Relaxed point defects in ErScS3 (Pnma)

Each is one defect in a periodic cell, named by the atoms that it adds and removes. Nearby atoms may have rearranged, and its site needn't be the most stable one. Unless it was free, the lattice is the bulk crystal's, which may come from another functional.

Er in place of one S atom (Er17S47Sc16, charge +1), loosely relaxed in r2SCAN:
80
Lattice="0 0 12.6725 -6.9513 -9.5108 6.3362 6.9513 -9.5108 6.3362" pbc="T T T"
Sc -0.268 -0.375 3.295
S 2.234 -5.469 4.244
S 0.389 -2.561 4.23
S -1.264 -5.56 5.211
Er 0.716 -7.248 5.984
Sc 3.454 -4.756 6.347
Sc -3.404 -4.71 6.302
Er -0.708 -2.181 6.646
S 3.152 -7.151 7.2
S -3.715 -7.111 7.253
S 1.327 -3.893 7.412
S 1.212 -10.156 7.476
S -5.615 -10.348 7.666
S 4.585 -10.218 8.425
S -2.109 -3.92 8.369
S -2.398 -10.187 8.51
S -0.101 -7.037 8.491
Er -4.177 -12.17 9.301
Er 2.693 -11.955 9.287
Er -4.593 -8.394 9.379
Sc -0.006 -14.195 9.504
Sc -0.111 -9.403 9.516
Er -2.341 -6.317 9.505
Sc 0.191 -4.598 9.503
Er 4.181 -7.255 9.706
S 0.275 -11.808 10.464
S 0.482 -2.273 10.469
S 2.229 -14.828 10.571
S 2.282 -5.477 10.575
S 2.091 -8.758 10.688
S -1.59 -8.393 11.3
S -1.262 -14.869 11.591
S -1.152 -5.103 11.634
S 3.834 -11.867 11.744
S 5.643 -8.966 11.67
S -3.11 -11.848 11.755
Er 0.743 -16.482 12.395
Er 0.652 -6.98 12.413
Sc -3.447 -9.458 12.673
Sc 3.375 -9.495 12.715
Sc -3.502 -4.84 12.718
Er -0.723 -2.478 12.852
Er -0.692 -12.151 12.969
S 3.063 -7.15 13.661
S -3.834 -7.147 13.733
S 1.218 -10.346 13.764
S -5.676 -10.039 13.795
S 1.267 -4.176 13.751
S 1.33 -13.757 13.855
S -2.156 -10.303 14.633
S -2.211 -4.054 14.743
S -2.163 -13.738 14.776
S 4.721 -10.093 14.804
S -0.397 -7.23 14.906
S -0.168 -16.889 14.971
Er -4.098 -11.915 15.508
Er 2.778 -11.811 15.547
Sc -0.031 -9.622 15.821
Sc -0.042 -4.854 15.801
Sc 0.055 -14.449 15.934
Er 4.164 -7.22 16.138
Er -2.792 -7.124 16.188
S 0.388 -12.033 16.779
S 2.172 -8.908 16.905
S 2.199 -15.471 17.043
S -4.795 -8.709 17.053
S -1.277 -15.195 17.899
S -1.282 -8.964 17.925
S -3.092 -11.95 18.021
S 3.78 -11.939 18.048
S 5.696 -8.806 18.006
Er 0.664 -16.876 18.94
Sc -3.422 -14.336 18.961
Sc -3.524 -9.64 18.977
Sc 3.444 -9.567 18.974
Er -0.687 -11.823 19.251
S 1.257 -13.554 20.092
S -2.135 -13.565 20.973
S -0.366 -16.603 21.37
Sc 0.003 -18.967 22.245

Er in place of one S atom (Er17S47Sc16, charge +3, atomic moments summing to 1.4 μB), loosely relaxed in r2SCAN:
80
Lattice="0 0 12.6725 -6.9513 -9.5108 6.3362 6.9513 -9.5108 6.3362" pbc="T T T"
S 0.378 -2.473 4.248
S 2.215 -5.421 4.271
S -1.277 -5.508 5.236
Er 0.706 -7.2 5.937
Sc 3.442 -4.756 6.372
Er -0.682 -2.259 6.698
S 3.139 -7.187 7.165
S -3.796 -7.089 7.204
S 1.161 -10.333 7.491
S 1.353 -3.875 7.461
S -5.707 -10.302 7.649
S 4.541 -10.399 8.322
S -2.139 -4.06 8.408
S -0.06 -7.069 8.484
S -2.603 -9.85 8.762
Er 2.687 -12.085 9.285
Er -4.193 -12.039 9.322
Er -4.873 -8.296 9.261
Sc 0.186 -4.648 9.491
Sc -0.064 -14.157 9.558
Sc 6.488 -9.901 9.582
Sc -0.047 -9.444 9.556
Er -2.307 -6.582 9.58
Er 4.135 -7.033 9.691
S 0.443 -2.3 10.431
S 0.315 -11.811 10.513
S 2.222 -14.838 10.564
S 2.291 -5.339 10.648
S 2.15 -8.67 10.651
S -1.372 -8.474 11.493
S -1.283 -14.854 11.63
S 5.64 -8.719 11.557
S -1.14 -5.174 11.61
S 3.874 -11.836 11.742
S -3.108 -11.844 11.786
Er 0.679 -16.555 12.253
Er 0.72 -6.993 12.486
Sc 3.522 -14.186 12.613
Sc -3.391 -9.481 12.711
Sc 3.436 -9.436 12.66
Sc -3.462 -4.875 12.681
Er -0.768 -2.498 12.811
Er -0.676 -12.088 13.002
S 1.246 -10.254 13.723
S -5.723 -9.961 13.705
S -3.803 -7.18 13.711
S 3.146 -7.112 13.712
S 1.345 -13.699 13.832
S 1.26 -4.12 13.787
S -2.173 -10.309 14.681
S 4.772 -10.133 14.723
S -2.221 -4.147 14.72
S -2.183 -13.754 14.817
S -0.308 -16.831 14.855
S -0.364 -7.189 14.958
Er 2.816 -11.815 15.447
Er -4.075 -11.941 15.635
Sc -0.014 -9.571 15.788
Sc -0.038 -4.803 15.831
Sc 0.076 -14.43 15.878
Er -2.774 -7.121 16.184
Er 4.133 -7.196 16.257
S 0.414 -12.016 16.634
S 2.16 -8.903 16.905
S 2.184 -15.529 17.026
S -4.76 -8.783 17.034
S -1.27 -8.935 17.923
S -1.212 -14.947 17.968
S 3.734 -12 17.989
S 5.651 -8.879 17.984
S -3.094 -11.897 18.133
Sc -3.455 -9.581 19.026
Sc 3.356 -9.639 18.961
Er 0.627 -16.688 19.113
Sc -3.421 -14.286 19.088
Er -0.571 -12.084 19.051
S 1.262 -13.762 20.09
S -2.114 -13.389 21.033
S -0.38 -16.583 21.521
Sc 0 -19.001 22.23

Er in place of one S atom (Er17S47Sc16, charge +5), loosely relaxed in r2SCAN:
80
Lattice="0 0 12.6725 -6.9513 -9.5108 6.3362 6.9513 -9.5108 6.3362" pbc="T T T"
S 2.216 -5.379 4.259
S 0.4 -2.427 4.255
S -1.275 -5.463 5.244
Er 0.701 -7.166 5.907
Sc 3.434 -4.728 6.361
Er -0.676 -2.297 6.709
S 3.13 -7.193 7.101
S -3.838 -7.071 7.147
S 1.133 -10.372 7.507
S 1.38 -3.845 7.478
S -5.785 -10.32 7.681
S 4.462 -10.453 8.255
S -2.157 -4.122 8.424
S -0.069 -7.079 8.481
S -2.755 -9.645 8.939
Er -5.053 -8.204 9.024
Er 2.68 -12.143 9.268
Er -4.198 -12.035 9.321
Sc 0.18 -4.649 9.461
Sc -0.082 -14.116 9.591
Sc 6.313 -9.987 9.556
Sc 0.024 -9.457 9.605
Er 4.1 -6.965 9.638
Er -2.248 -6.788 9.697
S 0.438 -2.313 10.401
S 0.353 -11.803 10.544
S 2.237 -14.825 10.553
S 2.167 -8.605 10.654
S 2.311 -5.256 10.654
S 5.675 -8.626 11.463
S -1.292 -14.825 11.646
S -1.273 -8.545 11.6
S -1.135 -5.236 11.581
S 3.913 -11.797 11.696
S -3.095 -11.821 11.785
Er 0.631 -16.586 12.091
Er 0.76 -6.978 12.545
Sc 3.521 -14.125 12.588
Sc 3.477 -9.405 12.64
Sc -3.449 -4.896 12.681
Sc -3.31 -9.517 12.842
Er -0.789 -2.51 12.768
Er -0.654 -12.069 13.016
S -5.766 -9.85 13.551
S 1.275 -10.221 13.711
S -3.786 -7.19 13.721
S 3.2 -7.106 13.749
S 1.369 -13.678 13.842
S 1.252 -4.126 13.773
S -0.409 -16.834 14.739
S 4.809 -10.148 14.677
S -2.207 -4.167 14.685
S -2.161 -13.795 14.814
S -2.174 -10.383 14.779
S -0.35 -7.178 14.99
Er 2.84 -11.808 15.416
Er -4.018 -12.072 15.789
Sc 0.003 -9.564 15.779
Sc -0.03 -4.785 15.83
Sc 0.08 -14.419 15.861
Sc -6.933 -9.517 15.854
Er -2.759 -7.113 16.198
Er 4.128 -7.186 16.33
S 0.425 -12.02 16.594
S 2.15 -8.89 16.885
S 2.174 -15.701 17.024
S -4.725 -8.833 17.016
S -1.262 -8.914 17.933
S -1.19 -14.891 17.977
S 3.706 -12.045 17.965
S 5.636 -8.952 17.953
S -3.093 -11.876 18.264
Sc 3.294 -9.672 18.918
Er -0.526 -12.154 19.013
Sc -3.407 -9.54 19.023
Sc -3.398 -14.298 19.14
Er 0.581 -16.613 19.24
S 1.266 -13.829 20.092
S -2.089 -13.323 21.054
S -0.355 -16.571 21.657

Er in place of one S atom (Er17S47Sc16, charge -1), loosely relaxed in r2SCAN:
80
Lattice="0 0 12.6725 -6.9513 -9.5108 6.3362 6.9513 -9.5108 6.3362" pbc="T T T"
Sc -0.2 -0.339 3.339
S 0.377 -2.58 4.244
S 2.212 -5.527 4.285
S -1.254 -5.574 5.218
Er 0.724 -7.301 5.965
Sc -3.389 -4.733 6.317
Sc 3.444 -4.777 6.363
Er -0.707 -2.201 6.655
S 3.132 -7.173 7.24
S -3.682 -7.116 7.237
S 1.215 -10.188 7.449
S 1.336 -3.878 7.445
S -5.629 -10.281 7.62
S 4.64 -10.257 8.42
S -2.106 -3.924 8.378
S -2.34 -10.192 8.461
S -0.104 -7.034 8.472
Er -4.181 -12.023 9.325
Er 2.7 -11.963 9.292
Er -4.651 -8.358 9.365
Sc -0.017 -14.195 9.529
Sc -0.104 -9.409 9.476
Er -2.34 -6.327 9.519
Sc 0.188 -4.597 9.53
Er 4.192 -7.253 9.729
S 0.28 -11.807 10.47
S 0.471 -2.263 10.487
S 2.229 -14.812 10.578
S 2.267 -5.5 10.62
S 2.112 -8.792 10.662
S -1.564 -8.415 11.28
S -1.256 -14.872 11.625
S 3.849 -11.873 11.746
S 5.618 -8.919 11.673
S -1.139 -5.123 11.655
S -3.095 -11.912 11.77
Er 0.767 -16.469 12.406
Er 0.646 -7.032 12.375
Sc -3.497 -9.511 12.544
Sc 3.381 -9.506 12.711
Sc -3.513 -4.857 12.699
Sc 3.504 -4.811 12.676
Er -0.73 -2.471 12.917
Er -0.709 -12.163 12.983
S 1.22 -10.349 13.739
S -3.827 -7.18 13.688
S 3.044 -7.159 13.67
S -5.691 -10.038 13.787
S 1.283 -4.12 13.794
S 1.342 -13.743 13.864
S -2.15 -10.299 14.566
S -2.188 -13.732 14.808
S 4.724 -10.11 14.8
S -2.224 -4.09 14.759
S -0.387 -7.218 14.875
S -0.202 -16.856 14.959
Er -4.101 -11.862 15.502
Er 2.769 -11.813 15.572
Sc -0.045 -9.616 15.788
Sc -0.023 -4.847 15.82
Sc 0.043 -14.441 15.922
Er 4.16 -7.222 16.138
Er -2.789 -7.092 16.144
S 0.372 -12.023 16.778
S 2.192 -8.956 16.895
S 2.187 -15.444 17.033
S -4.779 -8.688 17.024
S -1.28 -15.139 17.926
S -1.302 -8.944 17.858
S 3.8 -11.957 18.047
S -3.102 -11.947 18.023
S 5.693 -8.778 17.99
Er 0.661 -16.837 18.927
Sc -3.509 -9.611 18.982
Sc 3.476 -9.591 18.99
Er -0.712 -11.875 19.273
S 1.257 -13.567 20.095
S -2.16 -13.552 21.027
S -0.385 -16.597 21.355
Sc 0.006 -18.954 22.24

Er in place of one S atom (Er17S47Sc16, charge -3, atomic moments summing to 1.5 μB), loosely relaxed in r2SCAN:
80
Lattice="0 0 12.6725 -6.9513 -9.5108 6.3362 6.9513 -9.5108 6.3362" pbc="T T T"
Sc 0.002 -4.791 3.233
S 0.377 -2.391 4.139
S 2.203 -5.513 4.314
S -1.315 -5.54 5.295
Er 0.864 -7.18 6.125
Er -0.714 -2.477 6.601
Er -2.372 -7.151 7.335
S 3.231 -7.135 7.334
S -5.752 -10.162 7.392
S 1.263 -10.078 7.412
S 1.265 -4.158 7.425
S -2.311 -9.925 8.23
S -2.283 -4.308 8.228
S 4.774 -10.276 8.362
S -0.22 -7.124 8.81
Er 2.705 -11.873 9.137
Er -4.192 -11.714 9.197
Sc -0.096 -9.523 9.516
Sc 6.928 -9.52 9.504
Sc -0.079 -4.73 9.53
Er 4.174 -7.158 9.849
S 2.168 -14.925 10.424
S 0.375 -11.896 10.452
S 0.41 -2.355 10.491
S -4.771 -8.858 10.607
Er -2.677 -7.133 10.623
S 2.204 -5.447 10.642
S 2.196 -8.837 10.661
S -1.265 -14.989 11.484
S 3.902 -11.79 11.584
S 5.675 -8.812 11.563
S -3.104 -11.904 11.669
S -1.146 -9.012 11.781
S -1.14 -5.26 11.778
Er 0.812 -16.567 12.408
Sc 3.315 -14.028 12.403
Er 0.78 -7.137 12.387
Sc -3.436 -14.278 12.65
Sc -3.523 -9.616 12.711
Sc 3.493 -9.528 12.713
Er -0.71 -11.771 12.923
Er -0.699 -2.516 12.955
S -3.775 -7.127 13.414
S 1.192 -13.668 13.683
S 3.145 -7.132 13.653
S -5.73 -10.276 13.758
S 1.355 -10.301 13.883
S 1.356 -4.009 13.89
S -2.151 -13.506 14.657
S 4.754 -10.39 14.724
S -2.242 -10.193 14.796
S -2.243 -4.091 14.81
S -0.335 -16.656 14.881
S -0.349 -7.146 14.878
Er -4.226 -11.953 15.451
Er 2.76 -12.096 15.569
Sc -0.023 -14.287 15.824
Sc 6.925 -9.525 15.811
Sc 0.005 -9.504 15.892
Er -2.77 -7.088 16.063
Er 4.186 -7.153 16.181
S 0.362 -11.896 16.793
S -4.813 -8.705 16.792
S 2.218 -14.873 16.901
S 2.211 -8.807 16.979
S -1.295 -15.001 17.853
S -3.043 -11.989 17.897
S 5.715 -8.755 17.874
S 3.889 -11.863 17.994
S -1.332 -8.764 17.953
Er 0.692 -16.63 18.67
Sc -3.689 -9.746 18.717
Sc -3.461 -14.246 19.025
Sc 3.433 -14.155 19.044
Sc 3.549 -9.51 18.994
Er -0.726 -11.733 19.263
S 1.213 -13.482 20.042
S -2.182 -13.347 21.013
S -0.425 -16.639 21.126
Sc -0.041 -14.253 22.09

Er in place of one S atom (Er17S47Sc16, charge +2, atomic moments summing to 0.7 μB), loosely relaxed in r2SCAN:
80
Lattice="0 0 12.6725 -6.9513 -9.5108 6.3362 6.9513 -9.5108 6.3362" pbc="T T T"
S 0.39 -2.474 4.25
S 2.211 -5.438 4.271
S -1.274 -5.511 5.236
Er 0.709 -7.214 5.942
Sc 3.443 -4.759 6.364
Er -0.688 -2.263 6.694
S 3.141 -7.189 7.184
S -3.785 -7.093 7.223
S 1.171 -10.316 7.484
S 1.348 -3.888 7.457
S -5.686 -10.289 7.633
S 4.555 -10.377 8.321
S -2.148 -4.048 8.409
S -0.066 -7.077 8.479
S -2.56 -9.919 8.721
Er -4.192 -12.055 9.302
Er 2.695 -12.058 9.286
Er -4.824 -8.304 9.358
Sc -0.064 -9.448 9.543
Sc 0.164 -4.666 9.49
Sc -0.056 -14.176 9.559
Sc 6.532 -9.873 9.586
Er -2.311 -6.568 9.59
Er 4.147 -7.057 9.706
S 0.433 -2.305 10.436
S 0.31 -11.818 10.505
S 2.218 -14.849 10.579
S 2.151 -8.701 10.637
S 2.278 -5.371 10.646
S -1.363 -8.493 11.487
S -1.281 -14.878 11.627
S 5.639 -8.729 11.573
S -1.14 -5.186 11.627
S 3.862 -11.843 11.75
S -3.118 -11.857 11.769
Er 0.696 -16.557 12.309
Er 0.719 -7.02 12.472
Sc 3.519 -14.203 12.633
Sc 3.439 -9.443 12.648
Sc -3.416 -9.468 12.665
Sc -3.459 -4.863 12.684
Er -0.758 -2.474 12.834
Er -0.697 -12.059 12.996
S 1.246 -10.242 13.727
S -5.722 -9.989 13.714
S -3.799 -7.17 13.707
S 3.137 -7.121 13.705
S 1.335 -13.67 13.824
S 1.266 -4.115 13.789
S -2.175 -10.294 14.673
S 4.761 -10.138 14.725
S -2.216 -4.129 14.733
S -2.19 -13.732 14.804
S -0.29 -16.82 14.887
S -0.36 -7.18 14.952
Er 2.798 -11.809 15.461
Er -4.094 -11.918 15.606
Sc -0.028 -9.566 15.791
Sc -0.034 -4.793 15.835
Sc 0.073 -14.423 15.87
Er 4.136 -7.197 16.238
Er -2.774 -7.123 16.179
S 0.398 -12.002 16.652
S 2.161 -8.901 16.906
S 2.172 -15.448 17.026
S -4.77 -8.774 17.035
S -1.278 -8.931 17.919
S -1.213 -14.951 17.963
S 3.749 -11.989 17.991
S 5.658 -8.869 17.975
S -3.1 -11.903 18.113
Sc -3.479 -9.585 19.039
Sc 3.37 -9.632 18.967
Er 0.646 -16.713 19.078
Sc -3.428 -14.293 19.069
Er -0.593 -12.059 19.078
S 1.265 -13.728 20.103
S -2.118 -13.427 21.029
S -0.393 -16.591 21.48
Sc 0.003 -19.003 22.223

Er in place of one S atom (Er17S47Sc16, charge +4, atomic moments summing to 0.6 μB), relaxed in r2SCAN:
80
Lattice="0 0 12.6725 -6.9513 -9.5108 6.3362 6.9513 -9.5108 6.3362" pbc="T T T"
S 2.215 -5.411 4.267
S 0.393 -2.502 4.279
S -1.277 -5.5 5.234
Er 0.713 -7.188 5.921
Sc 3.445 -4.753 6.366
Er -0.689 -2.294 6.722
S -3.796 -7.08 7.138
S 3.132 -7.192 7.155
S 1.151 -10.351 7.5
S 1.366 -3.874 7.473
S -5.751 -10.299 7.641
S 4.533 -10.396 8.308
S -2.156 -4.124 8.429
S -0.059 -7.069 8.493
S -2.681 -9.693 8.858
Er -5.008 -8.21 9.082
Er 2.703 -12.096 9.279
Er -4.207 -12.013 9.33
Sc 0.196 -4.631 9.488
Sc -0.077 -14.135 9.564
Sc -0.013 -9.47 9.578
Sc 6.445 -9.959 9.654
Er 4.11 -7.014 9.684
Er -2.254 -6.742 9.664
S 0.437 -2.307 10.43
S 0.342 -11.814 10.528
S 2.229 -14.838 10.551
S 2.156 -8.661 10.649
S 2.291 -5.313 10.661
S -1.288 -14.848 11.626
S 5.631 -8.663 11.552
S -1.308 -8.535 11.561
S -1.143 -5.238 11.585
S 3.887 -11.82 11.733
S -3.102 -11.841 11.787
Er 0.661 -16.568 12.165
Er 0.751 -7.002 12.516
Sc 3.521 -14.16 12.592
Sc 3.453 -9.423 12.657
Sc -3.46 -4.875 12.688
Sc -3.363 -9.51 12.758
Er -0.779 -2.478 12.815
Er -0.665 -12.059 13.011
S -5.74 -9.941 13.649
S 1.263 -10.228 13.724
S -3.801 -7.19 13.69
S 3.176 -7.104 13.729
S 1.357 -13.673 13.825
S 1.258 -4.107 13.785
S -2.169 -10.318 14.718
S 4.783 -10.151 14.709
S -2.208 -4.153 14.696
S -0.39 -16.817 14.783
S -2.18 -13.748 14.811
S -0.359 -7.188 14.966
Er 2.826 -11.825 15.435
Er -4.059 -11.955 15.682
Sc 0.069 -14.417 15.847
Sc 0 -9.564 15.791
Sc -0.028 -4.806 15.828
Er -2.769 -7.125 16.179
Er 4.126 -7.196 16.288
S 0.42 -12.015 16.604
S 2.159 -8.901 16.907
S 2.184 -15.599 17.004
S -4.743 -8.817 17.009
S -1.263 -8.927 17.929
S -1.2 -14.911 17.963
S 3.725 -12.02 17.984
S 5.649 -8.909 17.968
S -3.092 -11.885 18.17
Er -0.547 -12.114 19.017
Sc 3.337 -9.654 18.962
Sc -3.439 -9.565 19.021
Sc -3.412 -14.278 19.116
Er 0.59 -16.662 19.163
S 1.266 -13.787 20.085
S -2.097 -13.316 21.034
S -0.375 -16.578 21.575
Sc 0.001 -19.017 22.209

Sc in place of one S atom (Er16S47Sc17, charge +1), loosely relaxed in r2SCAN:
80
Lattice="0 0 12.6725 -6.9513 -9.5108 6.3362 6.9513 -9.5108 6.3362" pbc="T T T"
S 2.212 -5.462 4.286
S 0.368 -2.506 4.263
S -1.282 -5.553 5.228
Er 0.716 -7.233 5.96
Sc -3.431 -4.715 6.288
Sc -3.501 -9.573 6.385
Sc 3.448 -4.766 6.374
Er -0.696 -2.286 6.71
S 3.158 -7.181 7.203
S -3.798 -7.082 7.226
S 1.193 -10.29 7.504
S 1.342 -3.91 7.462
S -5.668 -10.256 7.658
S 4.607 -10.357 8.38
S -2.139 -4.077 8.408
S -0.053 -7.081 8.489
S -2.587 -9.793 8.762
Sc -4.868 -8.236 9.208
Er 2.707 -12.052 9.286
Er -4.204 -11.941 9.33
Sc -0.058 -14.172 9.499
Sc 0.159 -4.673 9.516
Sc 6.634 -9.841 9.635
Sc -0.065 -9.438 9.559
Er -2.342 -6.602 9.559
Er 4.152 -7.098 9.74
S 0.437 -2.298 10.448
S 2.213 -14.838 10.544
S 0.311 -11.819 10.503
S 2.149 -8.714 10.672
S 2.281 -5.398 10.663
S -1.341 -8.482 11.515
S -1.293 -14.873 11.583
S 5.606 -8.781 11.604
S -1.157 -5.18 11.627
S -3.115 -11.86 11.781
S 3.857 -11.859 11.765
Er 0.703 -16.521 12.284
Er 0.722 -6.985 12.469
Sc -3.445 -9.454 12.585
Sc 3.422 -9.459 12.693
Sc -3.483 -4.878 12.652
Er -0.757 -2.487 12.853
Er -0.696 -12.068 12.999
S 1.248 -10.282 13.749
S -5.703 -10.034 13.747
S -3.825 -7.179 13.691
S 3.131 -7.109 13.718
S 1.317 -13.709 13.808
S 1.276 -4.095 13.809
S -2.187 -10.245 14.628
S -2.22 -4.135 14.725
S -2.186 -13.706 14.799
S 4.762 -10.153 14.754
S -0.282 -16.828 14.882
S -0.356 -7.191 14.954
Er -4.119 -11.865 15.548
Er 2.814 -11.854 15.465
Sc -0.029 -9.58 15.795
Sc -0.032 -4.804 15.843
Sc 0.071 -14.452 15.877
Er 4.143 -7.219 16.243
Er -2.786 -7.13 16.155
S 0.407 -12.021 16.646
S 2.168 -8.92 16.931
S 2.182 -15.527 16.984
S -4.768 -8.764 17.032
S -1.233 -15.001 17.947
S -1.263 -8.977 17.94
S 3.758 -11.974 18
S 5.671 -8.858 17.989
S -3.106 -11.888 18.078
Er 0.65 -16.771 18.981
Sc 3.408 -9.621 19.001
Sc -3.422 -14.262 19.064
Er -0.597 -11.976 19.062
S 1.258 -13.679 20.07
S -2.125 -13.324 21.012
S -0.406 -16.592 21.415
Sc 0.007 -18.986 22.219

Sc in place of one S atom (Er16S47Sc17, charge +3, atomic moments summing to 1.3 μB), loosely relaxed in r2SCAN:
80
Lattice="0 0 12.6725 -6.9513 -9.5108 6.3362 6.9513 -9.5108 6.3362" pbc="T T T"
S 2.211 -5.43 4.275
S 0.37 -2.471 4.254
S -1.286 -5.525 5.225
Er 0.711 -7.199 5.937
Sc -3.465 -9.56 6.38
Sc 3.448 -4.764 6.368
Er -0.683 -2.309 6.711
S 3.146 -7.197 7.168
S -3.828 -7.083 7.164
S 1.17 -10.366 7.511
S 1.352 -3.912 7.462
S -5.697 -10.266 7.636
S 4.583 -10.424 8.331
S -2.157 -4.132 8.41
S -0.053 -7.093 8.489
S -2.704 -9.66 8.882
Sc -4.969 -8.218 9.091
Er 2.711 -12.113 9.274
Er -4.215 -11.946 9.328
Sc -0.082 -14.144 9.521
Sc 0.167 -4.688 9.49
Sc 6.546 -9.862 9.596
Sc -0.019 -9.461 9.581
Er -2.338 -6.76 9.586
Er 4.133 -7.021 9.7
S 0.421 -2.322 10.418
S 2.222 -14.84 10.526
S 0.341 -11.824 10.524
S 2.164 -8.668 10.652
S 2.287 -5.334 10.665
S 5.629 -8.686 11.549
S -1.299 -14.861 11.59
S -1.292 -8.536 11.569
S -1.155 -5.24 11.587
S 3.874 -11.839 11.749
S -3.107 -11.845 11.787
Er 0.669 -16.553 12.196
Er 0.75 -6.997 12.497
Sc 3.516 -14.193 12.589
Sc -3.464 -4.899 12.637
Sc -3.361 -9.495 12.712
Sc 3.453 -9.427 12.663
Er -0.776 -2.503 12.818
Er -0.669 -12.057 13.007
S 1.267 -10.246 13.727
S -5.71 -9.991 13.689
S -3.82 -7.198 13.686
S 3.171 -7.095 13.728
S 1.334 -13.706 13.798
S 1.265 -4.091 13.797
S -2.173 -10.288 14.699
S 4.787 -10.157 14.711
S -2.218 -4.181 14.687
S -0.328 -16.82 14.809
S -2.182 -13.736 14.807
S -0.344 -7.189 14.968
Er 2.839 -11.844 15.414
Er -4.096 -11.926 15.622
Sc 0.08 -14.451 15.844
Sc 0.008 -9.568 15.796
Sc -0.031 -4.798 15.835
Sc -6.946 -9.504 15.883
Er -2.769 -7.14 16.158
Er 4.123 -7.212 16.284
S 0.433 -12.032 16.583
S 2.162 -8.913 16.933
S 2.172 -15.645 16.986
S -4.749 -8.806 17.019
S -1.252 -8.965 17.946
S -1.213 -14.91 17.953
S 3.734 -12.015 17.971
S 5.652 -8.901 17.974
S -3.101 -11.876 18.125
Er -0.557 -12.085 18.989
Sc 3.364 -9.658 18.989
Er 0.594 -16.658 19.102
Sc -3.422 -14.255 19.103
S 1.257 -13.782 20.054
S -2.11 -13.267 21.018
S -0.397 -16.584 21.519

Sc in place of one S atom (Er16S47Sc17, charge +5), loosely relaxed in r2SCAN:
80
Lattice="0 0 12.6725 -6.9513 -9.5108 6.3362 6.9513 -9.5108 6.3362" pbc="T T T"
S 0.38 -2.398 4.227
S 2.216 -5.386 4.265
S -1.271 -5.442 5.246
Er 0.705 -7.154 5.915
Sc 3.438 -4.739 6.366
Er -0.685 -2.308 6.69
S 3.139 -7.199 7.123
S -3.838 -7.062 7.116
S 1.137 -10.388 7.518
S 1.37 -3.862 7.474
S -5.744 -10.25 7.67
S 4.502 -10.463 8.284
S -2.168 -4.127 8.431
S -0.083 -7.091 8.483
Sc -5.023 -8.143 8.878
S -2.836 -9.57 8.975
Er 2.686 -12.148 9.274
Er -4.207 -11.989 9.327
Sc 6.377 -9.896 9.537
Sc 0.168 -4.66 9.462
Sc 0.015 -0.021 9.517
Sc -0.094 -14.119 9.582
Sc 0.044 -9.453 9.619
Er 4.109 -6.955 9.659
Er -2.268 -6.822 9.717
S 0.441 -2.323 10.411
S 2.23 -14.821 10.55
S 0.35 -11.809 10.545
S 2.174 -8.602 10.655
S 2.303 -5.261 10.66
S 5.644 -8.628 11.476
S -1.294 -14.841 11.641
S -1.254 -8.563 11.613
S -1.141 -5.248 11.586
S 3.888 -11.796 11.713
S -3.094 -11.834 11.785
Er 0.633 -16.598 12.075
Er 0.765 -6.979 12.541
Sc 3.515 -14.114 12.589
Sc 3.468 -9.402 12.652
Sc -3.449 -4.91 12.68
Sc -3.319 -9.524 12.812
Er -0.797 -2.494 12.775
Er -0.652 -12.064 13.023
S -5.766 -9.88 13.564
S 1.272 -10.215 13.717
S -3.796 -7.201 13.708
S 1.367 -13.675 13.847
S 3.199 -7.09 13.753
S 1.258 -4.079 13.781
S 4.808 -10.151 14.678
S -2.216 -4.186 14.685
S -0.358 -16.858 14.762
S -2.154 -13.802 14.818
S -2.172 -10.375 14.76
S -0.341 -7.17 14.991
Er 2.841 -11.804 15.419
Er -4.025 -12.058 15.763
Sc 0 -9.559 15.785
Sc -0.021 -4.772 15.832
Sc 0.098 -14.436 15.866
Er -2.756 -7.095 16.183
Er 4.119 -7.202 16.33
S 0.424 -12.027 16.585
S 2.15 -8.903 16.908
S 2.154 -15.815 16.979
S -4.719 -8.833 16.997
S -1.265 -8.891 17.931
S -1.192 -14.896 17.977
S 3.7 -12.051 17.976
S 5.64 -8.967 17.961
S -3.077 -11.869 18.236
Er -0.516 -12.166 19.003
Sc 3.301 -9.676 18.951
Sc -3.416 -9.538 19.013
Sc -3.405 -14.277 19.139
Er 0.568 -16.64 19.231
S 1.262 -13.851 20.081
S -2.093 -13.281 21.05
S -0.362 -16.58 21.656
